Relaxed structures from a DFT study of MoH2(cyclo[C(CH2CH2)CHCHCHCH])(EtCp) adsorbed on Mo(110)

They can include metastable forms and reference structures, such as a clean host or a free molecule. Learned potentials proposed many of the starting structures, and made any amorphous part.

A slab (C14H19Mo101), relaxed in rev-vdW-DF2 with the first 50 atoms held:
134
Lattice="13.6343 0 0 -4.5448 12.8545 0 0 0 25" pbc="T T F"
Mo 0 0 6
Mo 2.727 0 6
Mo 5.454 0 6
Mo 8.181 0 6
Mo 10.907 0 6
Mo -0.909 2.571 6
Mo 1.818 2.571 6
Mo 4.545 2.571 6
Mo 7.272 2.571 6
Mo 9.998 2.571 6
Mo -1.818 5.142 6
Mo 0.909 5.142 6
Mo 3.636 5.142 6
Mo 6.363 5.142 6
Mo 9.089 5.142 6
Mo -2.727 7.713 6
Mo 0 7.713 6
Mo 2.727 7.713 6
Mo 5.454 7.713 6
Mo 8.181 7.713 6
Mo -3.636 10.284 6
Mo -0.909 10.284 6
Mo 1.818 10.284 6
Mo 4.545 10.284 6
Mo 7.272 10.284 6
Mo 0.909 1.286 8.226
Mo 3.636 1.286 8.226
Mo 6.363 1.286 8.226
Mo 9.089 1.286 8.226
Mo 11.816 1.286 8.226
Mo 0 3.856 8.226
Mo 2.727 3.856 8.226
Mo 5.454 3.856 8.226
Mo 8.181 3.856 8.226
Mo 10.907 3.856 8.226
Mo -0.909 6.427 8.226
Mo 1.818 6.427 8.226
Mo 4.545 6.427 8.226
Mo 7.272 6.427 8.226
Mo 9.999 6.427 8.226
Mo -1.818 8.998 8.226
Mo 0.909 8.998 8.226
Mo 3.636 8.998 8.226
Mo 6.363 8.998 8.226
Mo 9.089 8.998 8.226
Mo -2.727 11.569 8.226
Mo 0 11.569 8.226
Mo 2.727 11.569 8.226
Mo 5.454 11.569 8.226
Mo 8.181 11.569 8.226
Mo 10.001 2.587 10.435
Mo 3.633 5.138 10.445
Mo -2.725 7.707 10.45
Mo -0.008 7.711 10.449
Mo 5.461 7.73 10.449
Mo 8.185 7.717 10.447
Mo 1.825 10.256 10.443
Mo 7.267 10.306 10.424
Mo 2.728 0.002 10.457
Mo 10.895 0.018 10.459
Mo -0.906 2.573 10.463
Mo 1.82 2.574 10.462
Mo 4.557 2.567 10.461
Mo 7.284 2.559 10.463
Mo 0.904 5.146 10.465
Mo 9.07 5.15 10.461
Mo 11.812 5.142 10.46
Mo 6.349 5.151 10.472
Mo 2.735 7.696 10.468
Mo -3.633 10.275 10.458
Mo -0.91 10.286 10.452
Mo 4.534 10.293 10.469
Mo 0.921 12.846 10.465
Mo -4.542 12.853 10.458
Mo 3.636 12.852 10.456
Mo 0.91 1.282 12.608
Mo 3.635 1.266 12.58
Mo 11.837 1.317 12.574
Mo 2.713 3.839 12.58
Mo 5.468 3.805 12.554
Mo 0.002 3.853 12.602
Mo 8.18 3.856 12.587
Mo 10.907 3.87 12.58
Mo -0.925 6.419 12.607
Mo 1.767 6.415 12.571
Mo 9.988 6.44 12.597
Mo -1.826 8.989 12.601
Mo 0.876 8.976 12.563
Mo 6.351 8.98 12.588
Mo 9.115 8.989 12.567
Mo -2.721 11.575 12.603
Mo -0.035 11.556 12.589
Mo 8.209 11.568 12.555
Mo 6.404 1.248 12.666
Mo 9.099 1.324 12.673
Mo 4.513 6.398 12.709
Mo 7.262 6.467 12.694
Mo 3.672 8.979 12.707
Mo 2.656 11.505 12.658
Mo 5.472 11.612 12.655
H 3.227 10.873 14.325
H 9.705 0.92 14.419
H 6.45 11.297 14.359
C 6.511 7.867 14.615
C 6.02 6.471 14.73
C 5.289 8.775 14.679
Mo 3.722 12.655 14.742
C 4.132 7.841 14.765
C 4.59 6.48 14.936
H 5.862 1.822 15.077
H 6.633 5.665 15.145
C 5.535 11.376 15.094
H 8.196 3.408 15.2
H 3.175 8.154 15.197
H 7.378 8.166 15.213
H 4.027 5.694 15.436
C 6.549 1.175 15.641
C 5.351 9.954 15.657
H 0.893 12.085 15.723
H 6.05 12.006 15.841
C 1.758 12.675 16.014
C 8.333 2.987 16.218
C 7.771 1.601 16.25
H 4.434 9.923 16.269
H 9.421 2.957 16.386
H 6.18 9.741 16.36
C 2.835 12.25 16.854
C 8.281 0.491 16.993
H 6.572 3.966 17.063
C 7.656 3.904 17.244
H 8.074 4.92 17.188
H 2.932 11.273 17.322
H 9.205 0.495 17.568
H 7.803 3.53 18.268

A slab (C14H19Mo101), relaxed in rev-vdW-DF2 with the first 50 atoms held:
134
Lattice="13.6343 0 0 -4.5448 12.8545 0 0 0 25" pbc="T T F"
Mo 0 0 6
Mo 2.727 0 6
Mo 5.454 0 6
Mo 8.181 0 6
Mo 10.907 0 6
Mo -0.909 2.571 6
Mo 1.818 2.571 6
Mo 4.545 2.571 6
Mo 7.272 2.571 6
Mo 9.998 2.571 6
Mo -1.818 5.142 6
Mo 0.909 5.142 6
Mo 3.636 5.142 6
Mo 6.363 5.142 6
Mo 9.089 5.142 6
Mo -2.727 7.713 6
Mo 0 7.713 6
Mo 2.727 7.713 6
Mo 5.454 7.713 6
Mo 8.181 7.713 6
Mo -3.636 10.284 6
Mo -0.909 10.284 6
Mo 1.818 10.284 6
Mo 4.545 10.284 6
Mo 7.272 10.284 6
Mo 0.909 1.286 8.226
Mo 3.636 1.286 8.226
Mo 6.363 1.286 8.226
Mo 9.089 1.286 8.226
Mo 11.816 1.286 8.226
Mo 0 3.856 8.226
Mo 2.727 3.856 8.226
Mo 5.454 3.856 8.226
Mo 8.181 3.856 8.226
Mo 10.907 3.856 8.226
Mo -0.909 6.427 8.226
Mo 1.818 6.427 8.226
Mo 4.545 6.427 8.226
Mo 7.272 6.427 8.226
Mo 9.999 6.427 8.226
Mo -1.818 8.998 8.226
Mo 0.909 8.998 8.226
Mo 3.636 8.998 8.226
Mo 6.363 8.998 8.226
Mo 9.089 8.998 8.226
Mo -2.727 11.569 8.226
Mo 0 11.569 8.226
Mo 2.727 11.569 8.226
Mo 5.454 11.569 8.226
Mo 8.181 11.569 8.226
Mo 2.724 0.007 10.427
Mo 4.552 2.579 10.439
Mo 5.443 7.694 10.429
Mo 1.822 10.283 10.437
Mo 4.543 10.269 10.45
Mo 3.641 12.851 10.443
Mo 0.013 0.007 10.452
Mo 5.443 0.004 10.464
Mo -0.899 2.574 10.459
Mo 1.838 2.582 10.454
Mo 7.27 2.563 10.454
Mo 10.007 2.565 10.459
Mo 0.896 5.148 10.452
Mo 3.627 5.14 10.466
Mo 6.365 5.136 10.456
Mo 9.094 5.139 10.456
Mo 11.812 5.141 10.453
Mo -0.002 7.715 10.451
Mo 2.722 7.711 10.455
Mo 8.173 7.712 10.46
Mo 10.901 7.723 10.462
Mo -0.923 10.293 10.467
Mo 7.267 10.278 10.473
Mo 9.97 10.293 10.466
Mo 6.385 12.851 10.467
Mo 6.38 1.286 12.586
Mo 9.082 1.274 12.591
Mo 0.945 1.35 12.628
Mo -0.024 3.876 12.591
Mo 2.725 3.906 12.567
Mo 5.462 3.857 12.584
Mo 8.192 3.858 12.595
Mo 10.903 3.854 12.604
Mo -0.919 6.428 12.602
Mo 1.795 6.424 12.607
Mo 4.554 6.43 12.572
Mo 7.275 6.408 12.589
Mo 9.989 6.425 12.594
Mo -1.831 8.986 12.579
Mo 0.9 8.986 12.589
Mo 3.62 8.974 12.584
Mo 6.357 8.97 12.637
Mo 0.063 11.512 12.606
Mo 5.383 11.543 12.63
Mo 2.725 11.561 12.591
Mo 11.772 1.25 12.653
Mo 3.647 1.292 12.673
Mo 9.071 9 12.667
Mo -2.685 11.62 12.678
Mo 8.203 11.643 12.701
H 8.924 10.422 14.099
H 5.552 11.077 14.46
H 11.558 0.792 14.617
C -1.102 12.306 14.625
C 7.766 12.769 14.659
C 1.264 0.275 14.825
C 3.565 0.903 14.821
C 2.198 1.405 14.793
Mo 7.181 10.336 14.774
C -2.49 11.901 14.848
H -0.267 11.63 14.905
H 1.925 2.38 15.2
H 3.951 9.035 15.207
H 6.335 7.375 15.32
H 4.367 1.371 15.392
H -2.784 11.01 15.407
H 7.054 12.232 15.39
C -0.097 0.386 15.477
H -0.252 1.444 15.753
C 6.634 8.292 15.824
H 8.867 8.102 15.915
C 7.971 8.667 16.165
C 4.245 9.221 16.264
C 5.738 9.272 16.351
H 9.035 12.673 16.427
H 3.822 10.204 16.525
H 4.021 7.128 16.83
C 7.913 9.887 16.905
H 2.548 8.101 17.03
C 6.533 10.264 17.007
C 3.642 8.115 17.135
H 8.759 10.415 17.34
H 6.14 11.139 17.521
H 3.889 8.262 18.197

A slab (C14H19Mo101), relaxed in rev-vdW-DF2 with the first 50 atoms held:
134
Lattice="13.6343 0 0 -4.5448 12.8545 0 0 0 25" pbc="T T F"
Mo 0 0 6
Mo 2.727 0 6
Mo 5.454 0 6
Mo 8.181 0 6
Mo 10.907 0 6
Mo -0.909 2.571 6
Mo 1.818 2.571 6
Mo 4.545 2.571 6
Mo 7.272 2.571 6
Mo 9.998 2.571 6
Mo -1.818 5.142 6
Mo 0.909 5.142 6
Mo 3.636 5.142 6
Mo 6.363 5.142 6
Mo 9.089 5.142 6
Mo -2.727 7.713 6
Mo 0 7.713 6
Mo 2.727 7.713 6
Mo 5.454 7.713 6
Mo 8.181 7.713 6
Mo -3.636 10.284 6
Mo -0.909 10.284 6
Mo 1.818 10.284 6
Mo 4.545 10.284 6
Mo 7.272 10.284 6
Mo 0.909 1.286 8.226
Mo 3.636 1.286 8.226
Mo 6.363 1.286 8.226
Mo 9.089 1.286 8.226
Mo 11.816 1.286 8.226
Mo 0 3.856 8.226
Mo 2.727 3.856 8.226
Mo 5.454 3.856 8.226
Mo 8.181 3.856 8.226
Mo 10.907 3.856 8.226
Mo -0.909 6.427 8.226
Mo 1.818 6.427 8.226
Mo 4.545 6.427 8.226
Mo 7.272 6.427 8.226
Mo 9.999 6.427 8.226
Mo -1.818 8.998 8.226
Mo 0.909 8.998 8.226
Mo 3.636 8.998 8.226
Mo 6.363 8.998 8.226
Mo 9.089 8.998 8.226
Mo -2.727 11.569 8.226
Mo 0 11.569 8.226
Mo 2.727 11.569 8.226
Mo 5.454 11.569 8.226
Mo 8.181 11.569 8.226
Mo -0.904 2.588 10.432
Mo 7.269 2.554 10.434
Mo -2.718 7.717 10.442
Mo 8.196 7.725 10.436
Mo 4.537 10.269 10.429
Mo 2.727 0.003 10.457
Mo 10.905 0.007 10.456
Mo 13.622 0.005 10.467
Mo 1.82 2.569 10.453
Mo 4.537 2.583 10.461
Mo 10.007 2.584 10.473
Mo -1.819 5.15 10.461
Mo 0.911 5.146 10.455
Mo 3.637 5.144 10.462
Mo 6.371 5.131 10.482
Mo 9.086 5.162 10.463
Mo -0.004 7.708 10.461
Mo 2.727 7.71 10.456
Mo 5.471 7.699 10.467
Mo -0.915 10.28 10.463
Mo 1.813 10.28 10.46
Mo 7.258 10.295 10.465
Mo 9.989 10.293 10.463
Mo 3.648 12.841 10.454
Mo 0.9 12.852 10.456
Mo 6.316 1.257 12.541
Mo 0.933 1.295 12.588
Mo 3.631 1.297 12.6
Mo 11.877 1.344 12.65
Mo 8.163 3.775 12.647
Mo 0.019 3.875 12.572
Mo 2.731 3.861 12.604
Mo 5.46 3.895 12.629
Mo 10.919 3.88 12.632
Mo -0.907 6.435 12.591
Mo 1.813 6.434 12.611
Mo 4.505 6.444 12.602
Mo 9.964 6.39 12.637
Mo -1.832 8.979 12.588
Mo 0.893 8.992 12.605
Mo 3.625 8.983 12.585
Mo 6.356 8.997 12.595
Mo 9.064 9.041 12.552
Mo 2.7 11.525 12.562
Mo -2.727 11.583 12.586
Mo -0.024 11.552 12.604
Mo 9.052 1.209 12.671
Mo 5.441 11.518 12.671
Mo 8.13 11.608 12.673
Mo 7.283 6.511 12.752
H 11.107 2.053 14.227
H 7.94 1.164 14.327
C 9.452 4.82 14.517
H 4.998 11.77 14.485
C 8.789 6.191 14.627
C 7.135 4.492 14.713
Mo 10.796 0.226 14.751
C 8.418 3.791 14.807
C 7.345 5.947 14.839
H 10.427 4.669 15.016
C 8.814 1.222 15.113
H 6.221 4.028 15.118
H 8.733 11.173 15.113
H 9.261 6.995 15.202
H 6.368 9.555 15.378
H 6.754 6.55 15.533
H -0.006 0.962 15.6
C 8.676 2.621 15.744
C 8.04 11.829 15.657
H 8.382 0.465 15.792
C 12.789 0.361 15.94
H 9.581 2.86 16.33
C 6.861 11.394 16.343
C 6.355 9.987 16.399
H 7.844 2.599 16.473
H 5.301 9.981 16.721
C 11.726 0.793 16.797
H 8.247 9.057 16.966
C 6.336 12.524 17.04
H 11.602 1.793 17.206
C 7.21 9.117 17.33
H 6.808 8.095 17.385
H 5.434 12.52 17.649
H 7.236 9.528 18.35

A slab (C14H19Mo101), relaxed in rev-vdW-DF2 with the first 50 atoms held:
134
Lattice="13.6343 0 0 -4.5448 12.8545 0 0 0 25" pbc="T T F"
Mo 0 0 6
Mo 2.727 0 6
Mo 5.454 0 6
Mo 8.181 0 6
Mo 10.907 0 6
Mo -0.909 2.571 6
Mo 1.818 2.571 6
Mo 4.545 2.571 6
Mo 7.272 2.571 6
Mo 9.998 2.571 6
Mo -1.818 5.142 6
Mo 0.909 5.142 6
Mo 3.636 5.142 6
Mo 6.363 5.142 6
Mo 9.089 5.142 6
Mo -2.727 7.713 6
Mo 0 7.713 6
Mo 2.727 7.713 6
Mo 5.454 7.713 6
Mo 8.181 7.713 6
Mo -3.636 10.284 6
Mo -0.909 10.284 6
Mo 1.818 10.284 6
Mo 4.545 10.284 6
Mo 7.272 10.284 6
Mo 0.909 1.286 8.226
Mo 3.636 1.286 8.226
Mo 6.363 1.286 8.226
Mo 9.089 1.286 8.226
Mo 11.816 1.286 8.226
Mo 0 3.856 8.226
Mo 2.727 3.856 8.226
Mo 5.454 3.856 8.226
Mo 8.181 3.856 8.226
Mo 10.907 3.856 8.226
Mo -0.909 6.427 8.226
Mo 1.818 6.427 8.226
Mo 4.545 6.427 8.226
Mo 7.272 6.427 8.226
Mo 9.999 6.427 8.226
Mo -1.818 8.998 8.226
Mo 0.909 8.998 8.226
Mo 3.636 8.998 8.226
Mo 6.363 8.998 8.226
Mo 9.089 8.998 8.226
Mo -2.727 11.569 8.226
Mo 0 11.569 8.226
Mo 2.727 11.569 8.226
Mo 5.454 11.569 8.226
Mo 8.181 11.569 8.226
Mo 0.005 -0.001 10.445
Mo 8.18 0.001 10.444
Mo 9.083 5.129 10.426
Mo 2.732 7.711 10.448
Mo 5.453 7.705 10.43
Mo -0.909 10.288 10.439
Mo 2.732 0.005 10.456
Mo 5.454 0.001 10.454
Mo 1.816 2.574 10.459
Mo 4.544 2.571 10.463
Mo 7.273 2.574 10.454
Mo 9.998 2.574 10.456
Mo 12.726 2.566 10.452
Mo 3.63 5.141 10.459
Mo 6.36 5.141 10.457
Mo 11.807 5.136 10.451
Mo 0.893 5.15 10.461
Mo -0.01 7.718 10.462
Mo 8.178 7.709 10.455
Mo 10.894 7.707 10.454
Mo 1.818 10.278 10.454
Mo 4.55 10.274 10.451
Mo 7.283 10.286 10.495
Mo 9.996 10.284 10.491
Mo 6.383 12.845 10.471
Mo 7.245 6.389 12.548
Mo 0.925 1.324 12.568
Mo 3.654 1.306 12.598
Mo 6.369 1.302 12.611
Mo 9.065 1.294 12.588
Mo 11.808 1.301 12.584
Mo 5.441 3.838 12.601
Mo 10.915 3.835 12.572
Mo -0.011 3.871 12.595
Mo 2.732 3.863 12.609
Mo 8.182 3.854 12.583
Mo 1.827 6.428 12.584
Mo 4.534 6.421 12.579
Mo 10 6.462 12.628
Mo 0.961 9.01 12.559
Mo 3.646 8.997 12.584
Mo 6.338 8.975 12.646
Mo -2.671 11.615 12.552
Mo 0.029 11.603 12.577
Mo 2.726 11.58 12.582
Mo -0.945 6.405 12.686
Mo -1.777 9.04 12.673
Mo 5.407 11.596 12.668
Mo 9.08 8.919 12.763
Mo 8.22 11.618 12.755
H 6.812 12.211 13.993
H 7.564 8.808 14.18
H -4.144 11.781 14.308
C 11.094 6.699 14.647
C -1.311 7.509 14.723
C 9.944 7.682 14.668
C -3.098 9.054 14.814
Mo 6.828 10.446 14.761
C -1.661 8.892 14.906
H -0.358 7.12 15.104
C 8.9 11.131 15.103
H 11.013 5.79 15.251
H 9.09 7.421 15.301
H -1.008 9.632 15.368
H 3.988 11.301 15.479
H 4.485 8.63 15.581
C 9.943 10.166 15.669
H 8.756 11.947 15.836
C 4.86 10.825 15.923
H 10.186 0.661 15.966
C 5.114 9.42 15.986
H -2.836 10.755 16.053
H 9.504 9.667 16.555
C 5.902 11.507 16.643
C 6.32 9.231 16.734
C 10.522 0.132 16.875
H 11.571 0.43 17.043
H 6.791 8.275 16.951
C 6.782 10.507 17.15
H 7.687 10.699 17.723
H 8.604 0.311 17.899
C 9.66 0.57 18.067
H 9.724 1.658 18.212
H 9.985 0.077 18.994
